Relaxed structures from a DFT study of a regular Si-Si bond near the interface of nitrided SiO2 on Si(001)

They can include metastable forms and reference structures, such as a clean host or a free molecule. Learned potentials proposed many of the starting structures, and made any amorphous part.

A reaction's end (ClH6N9O79Si169), relaxed in HSE06:
264
Lattice="12.1738 0 0 0 12.1738 0 0.1774 0.0424 29.7856" pbc="T T T"
O 0.742 5.755 0.155
O 4.875 9.84 0.186
O 7.215 2.593 0.328
Si 10.701 11.737 0.345
Si 1.611 0.298 0.377
Si 8.761 3.053 0.567
Si 4.027 5.384 0.569
Si 10.773 7.885 0.617
Si 6.366 10.369 0.624
Si 5.78 1.915 0.672
O 1.296 3.403 0.657
Si 8.5 6.993 0.745
Si 3.427 9.276 0.732
Si 0.077 6.339 1.573
Si 9.794 1.269 1.745
Si 1.413 2.209 1.766
Si 10.944 9.886 1.816
Si 4.858 3.667 1.91
Si 8.616 4.964 1.901
Si 3.759 7.292 1.89
Si 7.353 8.645 1.907
Si 6.102 0.041 2.011
Si 2.422 10.938 1.965
Si 11.644 1.849 3.11
Si 10.565 5.444 3.097
Si 1.841 6.762 3.134
Si 8.028 0.623 3.219
Si 6.739 4.329 3.204
Si 5.563 7.923 3.248
Si 9.167 9.293 3.246
Si 0.599 10.309 3.248
Si 3.085 2.976 3.259
Si 4.237 11.649 3.303
Si 9.86 7.336 4.439
Si 0.04 0.033 4.53
Si 7.383 2.481 4.533
Si 11.062 3.656 4.528
Si 2.436 4.891 4.49
Si 6.153 6.112 4.604
Si 1.254 8.515 4.589
Si 4.9 9.768 4.567
Si 3.706 1.255 4.692
Si 8.579 11.036 4.659
Si 1.841 0.632 5.949
Si 5.582 1.871 5.947
Si 9.211 3.088 5.887
Si 0.669 4.285 5.914
Si 4.276 5.499 5.882
Si 8.035 6.73 5.861
Si 11.601 7.929 5.913
Si 3.09 9.142 5.925
Si 6.723 10.392 5.935
Si 10.432 11.622 5.953
Si 7.384 8.545 7.238
Si 6.145 0.036 7.303
Si 9.811 1.278 7.278
Si 1.269 2.477 7.292
Si 4.925 3.701 7.272
Si 8.606 4.916 7.254
Si 0.044 6.111 7.265
Si 3.697 7.312 7.274
Si 11.023 9.765 7.276
Si 2.481 10.972 7.274
Si 7.992 0.641 8.627
Si 11.621 1.881 8.649
Si 3.105 3.077 8.638
Si 6.76 4.327 8.615
Si 10.411 5.521 8.636
Si 1.865 6.715 8.63
Si 5.554 7.929 8.6
Si 9.186 9.164 8.621
Si 0.675 10.36 8.635
Si 4.304 11.595 8.633
Si 0.068 0.028 9.968
Si 3.688 1.241 9.989
Si 7.375 2.479 9.95
Si 11.031 3.714 9.996
Si 2.496 4.907 10.001
Si 6.158 6.142 10.005
Si 9.787 7.344 9.995
Si 1.271 8.539 9.995
Si 4.934 9.754 9.964
Si 8.59 10.984 9.984
Si 5.543 1.858 11.285
Si 9.191 3.115 11.312
Si 11.609 7.958 11.349
Si 3.114 9.131 11.332
Si 6.753 10.375 11.327
Si 10.432 11.585 11.32
Si 1.867 0.623 11.361
Si 0.684 4.282 11.37
Si 4.314 5.564 11.358
Si 7.976 6.746 11.386
Si 9.849 1.279 12.605
Si 4.95 3.694 12.614
Si 6.127 0.038 12.651
Si 1.276 2.44 12.743
Si 8.582 4.896 12.728
Si 12.243 6.134 12.681
Si 7.359 8.586 12.74
Si 11.008 9.783 12.725
Si 2.478 10.935 12.681
Si 3.723 7.379 12.783
Si 8.005 0.721 13.889
Si 3.19 3.051 13.992
Si 6.705 4.29 14.04
Si 10.457 5.481 14.037
Si 4.296 11.56 14.007
Si 11.599 1.796 14.089
Si 1.85 6.732 14.094
Si 9.182 9.224 14.101
Si 0.688 10.29 14.088
Si 5.564 8.006 14.163
Si 3.771 1.216 15.346
Si 7.339 2.436 15.332
Si 2.54 4.851 15.321
Si 9.787 7.306 15.346
Si 8.525 11.177 15.339
Si 11.04 3.661 15.443
Si 6.144 6.085 15.449
Si 0.101 12.1 15.436
Si 4.958 9.892 15.531
Si 1.203 8.494 15.557
H 8.537 4.994 16.307
Si 5.745 1.287 16.617
Si 8.972 3.574 16.56
Si 0.9 3.87 16.647
Si 1.879 0.886 16.688
Si 4.169 5.832 16.697
Si 7.921 6.961 16.692
Si 6.6 11.222 16.701
Si 10.337 11.752 16.735
Si 3.189 8.895 16.787
H 10.877 9.431 16.838
Si 11.403 8.037 16.855
O 3.707 7.364 17.008
O 7.248 8.488 16.998
O 1.449 2.404 17.16
Cl 10.742 1.506 17.567
O 0.742 4.847 17.935
H 5.545 1.859 17.975
O 2.276 12.129 17.982
O 8.767 3.505 18.191
O 4.223 5.167 18.19
N 9.921 11.024 18.26
N 3.008 9.486 18.431
O 0.405 10.388 18.435
N 7.146 10.785 18.356
Si 7.025 9.069 18.506
Si 1.942 10.778 18.817
Si 8.383 6.629 18.988
O 5.55 8.706 19.018
Si 8.468 11.617 19.067
O 8.249 1.08 19.153
Si 11.175 7.402 19.242
Si 11.194 10.442 19.277
O 8.092 8.216 19.406
Si 8.321 2.679 19.504
Si 0.837 5.167 19.511
O 7.157 5.727 19.516
N 9.934 6.152 19.635
Si 4.055 8.718 19.597
Si 3.798 5.573 19.708
O 0.415 6.728 19.702
O 3.684 7.174 19.924
O 6.844 3.177 20.006
O 2.338 4.942 20.054
N 10.964 8.915 20.113
O 11.867 4.281 20.238
O 1.978 11.041 20.408
O 11.298 11.63 20.389
Si 6.525 4.676 20.559
O 8.706 11.18 20.613
Si 10.353 4.74 20.661
O 4.931 4.912 20.658
N 9.376 3.248 20.778
O 4.024 9.589 20.969
Si 10.051 11.635 21.424
Si 2.91 10.56 21.637
Si 10.713 8.951 21.839
O 7.312 4.992 21.944
O 9.841 0.864 22.096
O 10.501 5.292 22.198
Si 9.308 2.362 22.299
O 9.415 8.125 22.311
O 3.479 11.912 22.306
O 10.425 10.446 22.422
O 12.018 8.452 22.651
O 2.136 9.703 22.752
O 7.849 2.202 23.027
O 5.835 0.488 23.088
O 10.377 2.982 23.323
Si 7.013 5.638 23.391
Si 10.979 4.462 23.508
O 5.417 5.516 23.463
Si 4.301 0.293 23.566
O 0.41 4.42 23.617
O 7.384 7.204 23.563
Si 0.941 9.113 23.641
Si 8.697 8.14 23.771
Si 6.977 1.211 23.984
O 2.875 5.256 24.022
O 3.838 1.742 24.16
O 8.36 9.633 24.331
O 7.758 4.773 24.542
O 7.903 0.057 24.583
Si 4.355 5.424 24.643
O 1.432 7.934 24.628
O 0.369 10.293 24.571
Si 1.554 4.642 24.723
H 9.585 7.502 24.734
O 4.153 11.374 24.75
O 10.339 5.029 24.875
O 10.271 11.422 25.088
O 6.171 1.95 25.222
Si 8.715 10.981 25.17
Si 4.615 2.445 25.429
O 4.644 4.065 25.474
O 4.532 6.77 25.518
O 1.877 3.304 25.559
Si 8.955 4.639 25.63
Si 11.649 10.916 25.748
O 1.068 5.656 25.859
O 5.349 9.379 25.915
Si 0.885 7.228 25.976
O 11.49 7.442 26.243
Si 4.347 10.641 26.159
O 9.047 3.152 26.26
Si 5.258 7.851 26.482
O 0.324 12.06 26.5
O 2.971 9.988 26.728
O 8.358 10.771 26.73
O 8.708 5.659 26.836
O 6.734 7.362 26.838
N 3.77 2.048 26.901
O 11.257 9.876 26.912
Si 2.288 2.936 27.082
O 1.686 7.767 27.256
O 9.211 8.194 27.276
Si 10.806 8.403 27.339
O 4.828 11.746 27.258
O 10.796 1.517 27.492
Si 8.149 7.003 27.501
Si 9.389 2.282 27.592
O 1.153 2.019 27.73
Si 2.859 8.725 27.746
Si 12.233 0.856 27.77
H 7.268 1.355 27.787
O 4.281 7.937 27.772
N 8.232 1.061 27.858
Si 4.202 0.853 28.054
O 2.335 4.239 28.068
Si 8.443 11.564 28.137
O 9.523 3.324 28.844
O 11.336 8.097 28.818
O 9.864 11.351 28.91
O 2.944 0.435 28.986
O 5.341 1.485 29.015
O 7.961 6.768 29.074
O 7.304 10.873 29.052
H 5.109 5.631 29.195
O 2.569 9.181 29.253
N 0.209 0.124 29.354
Si 2.088 4.694 29.621
